Relaxed point defects in LuPt2Si2 (C2/m)

Each is one defect in a periodic cell, named by the atoms that it adds and removes. Nearby atoms may have rearranged, and its site needn't be the most stable one. Unless it was free, the lattice is the bulk crystal's, which may come from another functional.

One interstitial H atom (HLu2Pt4Si4), relaxed in r2SCAN with the lattice free:
11
Lattice="-5.809 3.4095 4.6642 6.0196 -0.0747 -9.2955 -11.5575 0.1248 9.3122" pbc="T T T"
Pt -1.36 1.519 -2.421
Si -2.974 0.131 -1.23
Lu -2.836 3.247 0.022
Si -2.785 0.105 1.149
Si -5.556 3.365 1.213
Pt -4.347 1.54 2.351
Pt -7.118 1.931 2.492
H -7.194 1.761 4.186
Pt -10.152 2 6.897
Si -11.669 3.392 8.134
Lu -11.662 0.317 9.318
